Relaxed structures: amorphous SiO2/HfO2 with an oxide layer of 75% Ta and 25% Rb

Each slab has the added oxide between SiO2 below and HfO2 above. Learned potentials melted, quenched and relaxed it. DFT then relaxed only its middle, for up to 12 steps.

A slab (Hf24O112Rb2Si24Ta6), relaxed in r2SCAN:
168
Lattice="10.5 0 0 0 10.5 0 0 0 30" pbc="T T F"
O 7.79 6.24 5.401
O 10.41 6.859 5.391
O 4.939 6.402 5.452
O 6.233 4.165 5.626
O 9.533 4.225 5.731
O 2.525 7.428 5.775
O 0.733 9.463 5.762
O 2.498 0.951 5.941
O 10.414 1.648 6.047
O 7.831 2.153 6.022
Si 6.339 5.727 5.956
Si 9.263 5.832 5.983
Si 0.988 7.881 6.111
O 5.089 1.95 6.184
Si 1.001 0.464 6.388
Si 6.422 2.822 6.493
Si 9.294 2.764 6.457
Si 3.802 6.824 6.567
Si 3.625 1.691 6.852
O 2.949 3.075 7.339
O 4.55 7.909 7.533
O 3.467 5.588 7.601
O 6.349 5.993 7.562
O 9.305 6.053 7.607
O 0.857 7.606 7.713
O 0.977 0.293 7.994
O 1.061 4.887 7.95
O 7.126 8.416 8.037
O 3.947 0.714 8.086
O 9.174 3.035 8.08
O 6.599 3.22 8.08
Si 2.572 4.368 8.213
Si 0.24 6.236 8.343
Si 5.906 7.375 8.268
O 9.079 9.995 8.726
O 6.504 0.295 8.831
Si 7.905 3.385 9.057
Si 7.565 9.588 9.056
Si 4.96 0.444 9.337
Si 0.039 10.49 9.296
O 2.868 4.211 9.75
O 5.705 7.078 9.839
O 0.118 6.432 9.908
O 4.737 9.473 10.019
O 7.867 2.127 10.142
O 7.922 4.614 10.158
O 10.305 1.28 10.265
O 0.712 9.411 10.311
O 4.744 1.567 10.484
O 7.309 9.04 10.578
Si 5.792 8.433 10.712
Si 9.082 1.85 11.159
Si 2.528 3.957 11.29
Si 0.261 6.186 11.481
O 2.265 2.366 11.58
O 1.35 5.009 11.736
Si 8.368 4.552 11.768
Si 1.207 9.018 11.803
O 9.409 3.281 11.865
O 2.796 8.906 11.851
O 9.317 5.816 12.083
O 3.831 4.062 12.21
O 0.653 7.557 12.212
O 5.342 8.116 12.204
Ta 4.114 1.97 12.285
O 8.745 0.892 12.438
O 4.591 0.071 12.708
Si 4.129 9.061 12.745
O 7.294 4.545 12.983
O 0.709 10.055 12.968
O 5.63 2.676 13.15
Ta 9.796 0.354 13.933
O 3.251 1.67 14.034
Si 6.161 3.936 14.028
Rb 1.418 3.63 14.145
O 3.853 8.301 14.164
O 5.211 5.256 14.49
O 8.924 9.606 14.883
Ta 4.034 6.675 15.082
O 10.342 1.606 15.167
O 2.307 6.115 15.289
Si 3.791 1.063 15.419
O 6.587 3.245 15.43
O 5.284 0.393 15.652
O 2.709 10.446 15.914
O 3.852 2.355 16.412
O 0.288 4.28 16.39
O 7.015 8.187 16.427
O 0.625 8.592 16.42
Hf 0.729 6.219 16.704
O 4.476 7.426 16.666
Hf 8.881 8.751 16.811
O 9.37 6.851 16.894
Hf 6.281 1.943 17.028
Hf 5.539 9.241 17.113
Rb 7.143 5.451 17.182
Ta 1.316 10.166 17.194
O 8.241 2.278 17.336
Hf 10.18 2.64 17.297
O 9.986 0.273 17.526
O 7.176 10.49 17.527
O 1.606 1.665 17.776
O 4.71 0.574 18.146
O 5.217 3.342 18.175
O 1.708 6.264 18.306
Ta 3.41 2.385 18.366
O 9.519 4.163 18.643
O 2.182 9.457 18.615
O 2.538 3.897 18.855
O 8.927 8.934 18.869
Hf 8.371 0.482 19.141
O 5.561 8.786 19.116
O 6.752 1.8 19.504
O 5.72 5.635 19.525
O 9.69 1.856 19.858
Hf 5.386 0.269 20.064
O 4.16 2.018 20.134
Hf 2.176 5.504 20.118
Hf 5.571 3.747 20.21
Ta 9.316 3.61 20.378
O 3.428 7.136 20.418
O 0.691 7.098 20.508
Hf 5.654 7.289 20.495
Hf 2.118 8.694 20.483
Hf 9.408 8.027 20.579
O 7.612 7.186 20.74
O 7.535 4.199 20.845
O 7.356 10.158 20.772
O 0.409 4.508 20.907
O 0.3 9.627 20.913
O 3.809 9.854 20.947
O 3.884 4.608 20.976
O 2.149 3.289 22.548
O 5.647 3.287 22.548
O 9.148 3.288 22.549
O 2.146 8.538 22.549
O 5.649 8.538 22.551
O 9.148 8.538 22.551
O 2.149 0.563 22.744
O 5.651 0.562 22.743
O 9.148 0.562 22.748
O 2.152 5.813 22.741
O 5.648 5.813 22.744
O 9.149 5.811 22.747
Hf 0.4 4.699 23.032
Hf 3.899 4.699 23.033
Hf 7.397 4.7 23.032
Hf 0.399 9.949 23.035
Hf 7.398 9.949 23.037
Hf 3.899 9.95 23.033
Hf 2.15 2.035 24.131
Hf 5.65 2.034 24.131
Hf 9.149 2.034 24.133
Hf 2.151 7.283 24.131
Hf 5.648 7.284 24.133
Hf 9.15 7.284 24.133
O 0.4 3.325 24.502
O 3.899 3.327 24.504
O 7.395 3.326 24.503
O 0.399 8.574 24.506
O 3.895 8.577 24.503
O 7.398 8.576 24.509
O 0.4 0.886 24.558
O 3.9 0.887 24.557
O 7.398 0.887 24.562
O 0.402 6.134 24.557
O 3.9 6.136 24.56
O 7.397 6.137 24.557

A slab (Hf24O112Rb2Si24Ta6), relaxed in r2SCAN:
168
Lattice="10.5 0 0 0 10.5 0 0 0 30" pbc="T T F"
O 7.074 5.351 5.399
O 8.519 3.264 5.47
O 4.987 6.878 5.559
O 9.658 9.838 5.591
O 0.181 1.954 5.739
O 5.812 2.971 5.837
O 0.359 4.674 5.751
O 2.232 6.563 5.829
O 10.15 7.222 5.762
O 7.643 7.976 5.84
O 3.707 4.437 5.874
Si 6.57 6.749 6.05
Si 7.146 3.866 6.068
Si 9.993 3.36 6.162
Si 3.713 6.039 6.222
Si 0.732 6.16 6.331
Si 9.18 8.419 6.266
Si 0.029 0.477 6.39
O 3.584 1.677 6.482
Si 4.358 3.107 6.571
O 1.559 10.446 6.599
Si 2.772 0.63 7.441
O 6.54 6.491 7.638
O 7.267 3.893 7.692
O 9.779 0.637 7.835
O 9.819 3.483 7.773
O 3.912 6.239 7.826
O 9.44 8.628 7.886
O 0.684 6.24 7.961
O 3.672 9.899 8.042
O 4.418 3.445 8.141
Si 8.556 4.02 8.647
Si 5.299 6.483 8.65
O 2.139 1.494 8.669
Si 9.726 9.904 8.911
O 8.817 5.601 8.97
O 5.292 8.027 9.193
Si 10.303 6.269 9.294
Si 4.296 9.299 9.452
Si 4.41 3.882 9.699
O 5.36 5.26 9.756
O 0.609 10.14 9.775
O 8.369 3.064 9.93
O 8.439 9.988 9.925
Si 1.402 1.055 10.04
O 10.116 7.681 10.082
O 4.978 0.073 10.215
O 0.797 5.462 10.273
O 2.984 4.23 10.374
O 0.289 2.119 10.527
O 3.238 8.679 10.511
O 4.918 2.644 10.633
O 2.654 1.057 11.042
Si 9.326 2.456 11.102
Si 4.272 1.211 11.17
Si 2.083 5.265 11.243
Si 8.287 10.098 11.559
O 3.137 6.412 11.707
Si 10.112 7.694 11.729
O 8.627 1.178 11.825
Si 3.593 7.967 11.952
O 9.421 6.239 12.051
O 9.379 3.627 12.188
O 9.337 9.042 12.18
O 5.199 7.924 12.348
O 6.963 9.742 12.405
Rb 6.632 5.459 12.505
O 0.962 7.798 12.518
O 1.276 4.747 12.562
O 4.547 1.048 12.743
Si 10.165 4.937 12.753
O 3.086 8.886 13.152
Si 6.151 8.736 13.47
O 1.87 0.514 13.699
Rb 6.935 2.11 14.002
O 9.685 5.041 14.243
Ta 3.533 0.137 14.254
O 6.918 7.586 14.298
Hf 1.141 8.979 14.255
O 5.439 9.75 14.552
O 10.453 10.188 15.23
O 0.557 7.438 15.333
O 9.384 2.555 15.457
O 2.719 9.259 15.541
O 3.833 1.27 15.77
O 7.136 4.611 15.779
O 7.822 0.267 15.949
Ta 9.067 4.386 15.913
O 4.708 6.978 16.153
Hf 6.693 6.842 16.281
Hf 9.559 0.817 16.471
O 8.737 6.363 16.488
Hf 5.994 0.203 16.727
O 0.346 4.887 16.663
O 6.088 2.199 16.832
Ta 10.477 7.122 17.074
Hf 3.535 8.06 17.244
O 6.871 8.594 17.203
O 1.409 2.413 17.515
O 9.61 8.674 17.547
O 4.236 9.95 17.524
Ta 2.974 1.192 17.595
O 8.782 3.646 17.772
O 1.779 7.257 17.794
Hf 6.801 3.689 17.91
O 6.377 5.681 18.207
Ta 0.613 3.998 18.395
O 1.928 10.421 18.465
O 9.285 0.607 18.56
O 6.544 0.254 18.661
O 10.057 5.899 18.785
Hf 8.017 9.27 18.832
O 4.002 1.831 18.905
O 2.144 4.741 19
O 4.2 7.259 19.024
O 6.5 2.994 19.721
O 10.332 3.115 19.892
O 6.753 8.225 19.94
Hf 5.912 6.515 20.046
O 9.387 8.304 20.124
Hf 2.622 6.4 20.184
Hf 5.918 1.221 20.319
O 2.048 8.275 20.337
Hf 9.596 1.374 20.401
Hf 2.426 10.094 20.373
Ta 9.518 6.549 20.52
O 7.826 5.702 20.803
O 4.309 0.093 20.921
O 0.661 0.319 20.933
O 7.784 0.459 20.864
O 4.287 5.584 20.936
O 0.74 5.798 20.997
O 2.505 1.544 22.569
O 6.01 1.54 22.569
O 9.507 1.543 22.572
O 2.504 6.795 22.571
O 6.009 6.791 22.566
O 9.51 6.792 22.566
O 2.508 4.265 22.766
O 6.008 4.263 22.759
O 9.509 4.264 22.768
O 2.507 9.516 22.768
O 6.009 9.513 22.762
O 9.507 9.515 22.763
Hf 7.759 5.378 23.049
Hf 0.756 0.13 23.055
Hf 4.258 0.128 23.051
Hf 7.758 0.13 23.053
Hf 0.758 5.38 23.054
Hf 4.258 5.379 23.05
Hf 2.508 2.792 24.155
Hf 6.008 2.793 24.152
Hf 9.507 2.792 24.158
Hf 2.507 8.043 24.156
Hf 6.008 8.041 24.152
Hf 9.507 8.042 24.152
O 0.757 1.498 24.529
O 4.257 1.496 24.524
O 7.758 1.498 24.528
O 0.755 6.747 24.529
O 4.26 6.745 24.524
O 7.759 6.747 24.522
O 0.758 3.941 24.582
O 4.259 3.938 24.577
O 7.754 3.94 24.579
O 0.755 9.19 24.58
O 4.259 9.187 24.578
O 7.756 9.189 24.579

A slab (Hf24O112Rb2Si24Ta6), relaxed in r2SCAN:
168
Lattice="10.5 0 0 0 10.5 0 0 0 30" pbc="T T F"
O 1.726 0.815 5.406
O 8.563 4.352 5.459
O 8.873 7.211 5.539
O 9.904 9.843 5.527
O 4.494 1.259 5.604
O 7.326 1.817 5.729
O 9.898 2.016 5.764
O 2.766 3.223 5.787
O 5.592 3.574 6.011
Si 0.227 0.651 6.068
Si 2.967 1.622 6.098
Si 8.563 2.838 6.145
Si 8.208 5.837 6.115
O 6.58 5.995 6.068
Si 5.797 2.002 6.272
O 1.761 5.754 6.291
Si 9.53 8.482 6.354
Si 2.728 4.519 6.74
Si 5.654 4.928 6.876
O 0.451 7.987 6.908
O 4.114 5.325 7.002
Si 1.43 6.865 7.442
O 8.553 8.902 7.568
O 0.432 0.506 7.683
O 2.876 1.287 7.692
O 8.64 5.703 7.686
O 5.712 1.647 7.843
O 8.455 3.114 7.759
O 2.737 7.598 8.073
O 2.188 3.916 8.156
O 6.353 4.644 8.322
Si 7.969 4.474 8.533
Si 1.719 0.686 8.667
O 0.811 6.047 8.694
O 6.681 10.021 8.986
Si 8.082 9.222 9.065
Si 5.96 0.943 9.26
O 2.192 9.788 9.315
Si 1.643 4.827 9.357
Si 2.807 8.33 9.512
O 7.883 7.822 9.876
O 9.14 10.111 9.932
O 1.362 1.588 9.964
O 4.353 8.265 10.028
O 4.597 0.663 10.114
O 8.353 4.502 10.078
O 6.862 1.899 10.203
O 2.944 5.309 10.23
O 0.593 4.186 10.36
O 1.966 7.625 10.75
Si 2.624 6.304 11.483
Si 7.751 7.703 11.486
Si 1.35 1.4 11.595
Si 4.712 8.194 11.618
Si 9.264 10.259 11.554
Si 4.326 0.596 11.726
Si 8.227 4.657 11.688
Si 7.007 1.911 11.841
O 0.286 0.19 11.933
O 6.282 8.207 11.927
Si 0.609 4.245 11.98
O 7.765 6.18 11.985
O 8.227 0.866 12.126
O 2.865 1.138 12.07
O 8.824 8.769 12.146
O 7.274 3.464 12.23
O 3.952 6.877 12.229
O 4.217 9.571 12.295
O 5.581 1.36 12.424
O 0.972 2.748 12.379
O 1.625 5.458 12.447
O 9.628 4.57 12.472
Rb 1.831 9.328 14.656
Rb 6.712 9.444 14.665
O 1.141 1.575 14.839
O 7.399 1.644 14.796
O 7.84 5.012 15.718
O 4.299 9.011 15.752
O 0.65 5.155 15.861
O 4.117 6.07 15.892
O 4.049 3.781 16.244
O 9.519 0.539 16.362
Ta 0.637 1.588 16.514
Ta 7.936 1.631 16.475
Hf 5.786 4.808 16.547
Ta 2.559 4.962 16.612
Ta 9.409 5.04 16.716
O 9.478 3.04 16.784
O 6.165 6.772 17.089
O 2.228 6.885 17.129
Hf 4.273 7.787 17.069
O 1.697 0.136 17.165
O 6.735 3.101 17.192
O 1.676 3.22 17.194
O 9.128 6.876 17.231
O 6.906 0.16 17.258
Hf 7.608 7.115 18.464
O 2.951 4.987 18.595
O 8.239 4.965 18.606
O 5.504 4.809 18.737
O 0.394 5.157 18.814
O 3.177 8.565 18.788
O 5.837 8.672 18.841
O 8.378 8.956 18.776
O 0.45 1.622 18.931
O 8.223 1.578 18.883
O 0.601 8.602 19.02
O 2.94 1.642 19.091
Hf 1.708 6.894 19.113
Hf 1.829 10.34 19.132
O 5.788 1.55 19.211
Hf 1.778 3.293 19.245
Hf 7.006 3.29 19.233
Ta 7.039 10.398 19.18
O 8.524 6.907 20.339
Hf 9.624 1.623 20.434
Ta 4.48 5.114 20.364
Hf 9.598 5.147 20.393
Hf 4.508 8.541 20.407
Hf 9.659 8.681 20.424
Hf 4.317 1.551 20.5
O 3.261 6.673 20.467
O 8.509 3.397 20.638
O 3.31 10.242 20.647
O 3.317 3.55 20.671
O 8.429 10.414 20.688
O 5.69 6.687 20.845
O 0.522 3.38 20.873
O 5.788 3.531 20.907
O 0.505 6.811 20.884
O 5.82 10.223 20.86
O 0.507 10.393 20.861
O 4.623 1.596 22.543
O 9.873 1.596 22.537
O 4.621 5.099 22.543
O 9.871 5.098 22.538
O 4.62 8.597 22.544
O 9.87 8.596 22.538
O 1.902 1.597 22.736
O 7.15 1.598 22.74
O 1.9 5.097 22.737
O 7.148 5.1 22.741
O 1.899 8.598 22.737
O 7.148 8.598 22.741
Hf 0.789 3.346 23.021
Hf 6.038 3.348 23.027
Hf 0.786 6.847 23.021
Hf 6.035 6.849 23.03
Hf 0.788 10.348 23.021
Hf 6.037 10.348 23.029
Hf 3.373 1.596 24.127
Hf 8.626 1.597 24.125
Hf 3.371 5.096 24.127
Hf 8.624 5.098 24.124
Hf 3.37 8.597 24.128
Hf 8.624 8.597 24.125
O 4.668 3.347 24.497
O 9.92 3.345 24.492
O 2.226 6.847 24.549
O 4.667 6.847 24.502
O 9.919 6.848 24.495
O 4.668 10.347 24.5
O 9.919 10.348 24.492
O 2.227 3.347 24.551
O 7.48 3.35 24.552
O 7.479 6.849 24.553
O 2.226 10.348 24.55
O 7.479 10.348 24.553

A slab (Hf24O112Rb2Si24Ta6), relaxed in r2SCAN:
168
Lattice="10.5 0 0 0 10.5 0 0 0 30" pbc="T T F"
O 9.453 1.031 5.425
O 2.692 1.472 5.438
O 0.976 9.902 5.417
O 9.105 8.671 5.624
O 3.424 9.337 5.611
O 3.265 4.152 5.66
O 4.354 6.725 5.684
O 8.498 3.562 5.807
Si 9.963 10.041 5.937
Si 2.359 10.477 6.032
O 0.69 3.065 6.056
O 5.934 4.643 6.095
Si 9.647 2.476 6.22
Si 2.338 2.895 6.188
O 8.193 6.123 6.151
Si 4.397 5.188 6.298
Si 4.208 8.184 6.431
Si 7.524 4.675 6.535
O 5.645 8.907 6.709
Si 8.807 7.499 6.757
O 10.143 7.243 7.62
O 9.979 10.101 7.559
O 2.252 0.192 7.665
O 2.799 2.696 7.744
O 9.347 2.107 7.783
O 3.351 7.867 7.784
O 7.481 0.161 7.911
O 3.961 5.355 7.867
O 7.769 8.031 7.864
Si 6.704 9.219 7.894
O 7.533 4.379 8.122
Si 9.003 0.622 8.341
Si 2.952 1.328 8.609
Si 3.072 6.487 8.619
O 1.5 6.109 8.752
O 4.458 0.77 8.873
Si 0.084 6.778 9.084
O 6.51 2.34 9.313
O 6.071 8.935 9.366
Si 6.917 3.879 9.505
O 9.382 5.815 9.557
O 9.157 0.605 9.951
Si 5.437 1.392 10.033
O 5.621 4.706 9.988
O 2.294 1.614 10.074
O 3.732 6.538 10.088
O 0.319 7.818 10.272
O 8.018 3.969 10.694
O 2.998 4.101 10.708
Si 4.253 5.145 10.705
Si 6.452 9.28 10.901
O 6.196 0.374 11
Si 9.009 5.224 10.998
O 4.607 2.241 11.123
Si 3.004 2.54 11.226
O 8.022 9.192 11.35
Si 9.169 10.384 11.422
O 10.428 4.808 11.655
O 0.152 9.829 11.717
Si 0.668 8.29 11.796
O 5.378 8.494 11.813
O 8.229 6.192 12.045
O 2.22 8.039 12.115
O 4.573 5.393 12.276
O 8.886 0.891 12.687
O 2.571 2.369 12.745
O 10.246 7.58 12.929
Ta 3.918 8.643 13.039
O 3.153 10.301 13.014
Rb 6.686 2.963 13.243
Si 0.137 4.476 13.231
O 10.324 2.934 13.344
Si 8.955 6.732 13.441
O 1.629 4.879 13.684
Ta 3.442 5.343 13.78
Si 9.82 1.512 13.909
O 9.575 5.342 14.1
O 0.637 0.674 14.264
O 3.44 7.085 14.259
Ta 2.534 1.14 14.406
O 7.97 7.414 14.473
O 4.969 9.072 14.495
O 4.478 1.136 14.906
O 4.54 4.407 14.861
O 8.947 1.939 15.201
O 2.473 2.672 15.486
O 8.083 10.111 15.765
O 2.531 10.346 15.995
O 6.468 2.612 16.065
Hf 4.427 2.826 16.211
Hf 7.861 8.291 16.321
Hf 4.673 9.91 16.287
Ta 7.713 1.331 16.612
O 9.748 7.546 16.676
O 5.861 8.079 16.82
Rb 0.025 3.939 17.214
O 6.246 0.271 17.383
O 4.037 1.284 17.504
O 4.398 4.181 17.648
Hf 2.273 0.182 18.041
O 3.815 9.173 18.015
O 8.5 1.838 18.21
O 8.057 8.553 18.397
Ta 10.042 7.387 18.496
O 1.448 1.93 18.566
O 1.135 6.347 18.722
Hf 5.356 7.667 18.749
O 0.793 9.324 18.666
O 6.414 5.829 18.82
O 9.008 5.91 18.794
Hf 5.226 0.768 19.212
O 6.091 2.642 19.222
Ta 5.139 4.417 19.351
O 4.019 6.351 19.563
O 5.763 9.37 19.622
O 3.402 0.818 19.895
Hf 8.079 2.108 20.275
O 3.55 3.922 20.258
O 9.115 0.241 20.404
Hf 2.114 2.415 20.396
Hf 7.846 5.679 20.449
Hf 2.203 5.916 20.397
O 9.396 8.029 20.406
Hf 7.655 9.26 20.385
O 8.788 3.879 20.451
Hf 0.344 9.492 20.592
O 6.609 0.722 20.875
O 1.175 4.204 20.906
O 6.707 7.469 20.872
O 1.089 0.769 21.037
O 6.299 4.441 20.977
O 1.386 7.692 20.995
O 2.515 2.406 22.602
O 7.766 2.405 22.603
O 2.515 5.9 22.6
O 7.764 5.902 22.604
O 2.514 9.405 22.597
O 7.763 9.403 22.602
O 5.237 2.401 22.791
O 10.487 2.408 22.798
O 5.237 5.898 22.796
O 10.486 5.904 22.796
O 5.236 9.399 22.794
O 10.486 9.405 22.797
Hf 1.102 0.656 23.084
Hf 6.353 0.651 23.084
Hf 6.355 4.15 23.084
Hf 1.105 4.156 23.086
Hf 6.351 7.649 23.085
Hf 1.1 7.654 23.081
Hf 3.769 2.399 24.185
Hf 9.018 2.405 24.189
Hf 3.766 5.897 24.185
Hf 9.017 5.902 24.188
Hf 3.764 9.399 24.182
Hf 9.014 9.403 24.188
O 4.913 0.65 24.607
O 2.471 0.651 24.557
O 7.721 0.653 24.559
O 10.163 0.655 24.609
O 4.916 4.146 24.61
O 2.474 4.154 24.561
O 7.723 4.153 24.561
O 10.166 4.156 24.614
O 4.911 7.648 24.609
O 2.47 7.655 24.553
O 7.72 7.656 24.56
O 10.162 7.652 24.61

A slab (Hf24O112Rb2Si24Ta6), relaxed in r2SCAN:
168
Lattice="10.5 0 0 0 10.5 0 0 0 30" pbc="T T F"
O 9.097 1.572 5.483
O 8.231 4.339 5.572
O 7.171 6.848 5.573
O 8.261 9.441 5.629
O 0.413 10.182 5.872
Si 9.341 0.075 6.134
O 5.529 4.785 6.244
O 3.192 10.084 6.224
Si 8.939 3.014 6.275
Si 7.1 5.345 6.254
Si 7.196 8.347 6.261
O 5.653 8.899 6.279
O 5.599 0.946 6.457
O 2.897 3.779 6.696
O 10.487 3.394 6.786
Si 4.717 10.113 6.844
Si 1.708 10.411 6.856
O 1.726 1.472 7.295
O 7.702 2.66 7.299
Si 4.393 4.19 7.302
Si 1.526 3.075 7.36
Si 6.295 1.896 7.596
O 9.164 0.213 7.752
O 7.541 5.536 7.813
O 7.702 8.119 7.791
O 5.116 2.912 7.998
O 1.435 9.415 8.113
O 4.138 5.215 8.535
O 4.487 10.1 8.453
O 6.744 0.899 8.787
Si 7.386 6.855 8.757
O 1.603 3.578 8.893
Si 8.28 0.438 9.072
O 5.848 6.997 9.256
O 0.664 7.39 9.613
Si 1.306 8.893 9.643
Si 5.018 5.722 9.842
O 8.533 6.763 9.858
O 9 1.531 10.031
O 7.949 9.63 10.003
Si 4.033 10.089 10.001
O 10.268 4.845 10.191
O 2.836 8.99 10.22
Si 1.139 3.988 10.358
O 6.053 4.573 10.414
Si 10.025 6.456 10.357
O 3.461 1.057 10.466
O 0.348 9.812 10.622
O 5.304 9.68 10.917
O 2.125 4.998 11.087
O 4.197 6.349 11.095
O 1.298 2.598 11.194
Si 6.9 9.72 11.259
Si 8.478 1.652 11.565
Si 2.559 1.682 11.685
O 8.077 3.191 11.822
O 7.188 0.72 11.877
Si 6.833 4.297 11.854
O 10.064 6.833 11.908
Si 3.003 5.878 12.092
Si 0.39 10.285 12.202
O 7.245 8.557 12.28
O 1.867 0.406 12.396
O 7.397 5.694 12.379
O 9.699 0.974 12.522
O 2.094 7.097 12.676
O 3.487 2.401 12.78
O 5.775 3.61 12.848
Si 0.522 7.357 13.095
O 0.294 8.979 13.148
O 3.552 4.978 13.3
Si 4.326 3.573 13.556
Ta 7.237 7.178 13.673
Rb 3.894 9.315 13.9
O 10.37 3.725 14.146
O 5.545 7.17 14.089
O 10.475 6.582 14.379
O 0.79 0.736 14.714
Hf 9.796 1.975 14.876
O 7.993 8.527 14.933
O 7.875 5.847 15.017
O 4.558 3.366 15.124
Ta 9.559 5.073 15.265
O 2.447 6.935 15.65
O 8.386 0.712 15.929
O 3.033 1.491 15.898
O 8.608 3.36 15.909
O 5.813 9.273 16.33
Ta 1.511 0.522 16.46
O 0.556 9.326 16.514
Ta 7.672 9.434 16.548
Rb 5.199 5.928 16.559
O 3.022 9.595 16.631
O 0.137 1.996 16.795
Ta 4.369 2.473 16.904
O 10.271 5.396 16.912
Ta 1.87 7.972 16.945
O 6.223 2.749 17.204
Hf 8.035 2.11 17.467
O 8.322 8.246 17.797
O 3.532 3.776 17.852
Hf 4.652 9.515 17.951
O 4.359 0.965 18.137
O 7.055 0.223 18.2
O 3.252 7.86 18.349
O 1.676 0.881 18.462
O 0.788 7.282 18.454
O 5.901 7.933 18.734
O 8.938 3.74 18.807
Hf 0.334 2.351 18.97
Hf 10.393 5.506 18.956
O 9.139 1.298 19.063
O 1.324 4.118 19.109
O 5.498 4.383 19.466
O 8.67 6.041 19.827
Hf 7.852 7.888 19.824
Hf 3.558 4.174 19.887
Hf 1.943 7.71 20.145
O 3.877 9.443 20.09
Hf 7.737 0.452 20.231
Hf 7.316 4.345 20.173
Hf 2.695 0.681 20.3
O 8.952 9.385 20.288
O 3.528 6.245 20.367
Hf 4.926 7.658 20.409
O 3.736 2.351 20.483
O 6.991 2.408 20.634
O 1.054 2.013 20.731
O 0.837 6.173 20.717
O 1.352 9.504 20.722
O 6.41 6.288 20.791
O 6.433 9.327 20.751
O 2.483 0.718 22.361
O 7.735 0.725 22.368
O 2.485 4.221 22.363
O 7.735 4.215 22.368
O 2.484 7.719 22.366
O 7.734 7.72 22.367
O 5.207 0.721 22.557
O 10.456 0.719 22.557
O 5.207 4.219 22.561
O 10.457 4.221 22.559
O 5.208 7.719 22.562
O 10.456 7.72 22.56
Hf 1.071 2.47 22.843
Hf 1.072 5.971 22.849
Hf 1.072 9.47 22.847
Hf 6.322 9.471 22.848
Hf 6.324 2.47 22.853
Hf 6.321 5.969 22.851
Hf 3.735 0.718 23.947
Hf 3.735 4.218 23.949
Hf 8.988 0.719 23.951
Hf 8.987 4.218 23.952
Hf 3.736 7.718 23.95
Hf 8.986 7.719 23.951
O 2.441 2.47 24.316
O 7.692 2.473 24.331
O 2.441 5.97 24.324
O 7.692 5.971 24.324
O 2.441 9.474 24.322
O 7.692 9.473 24.322
O 4.883 2.467 24.375
O 10.135 2.468 24.372
O 4.883 5.968 24.375
O 10.134 5.969 24.375
O 4.882 9.469 24.372
O 10.134 9.47 24.375
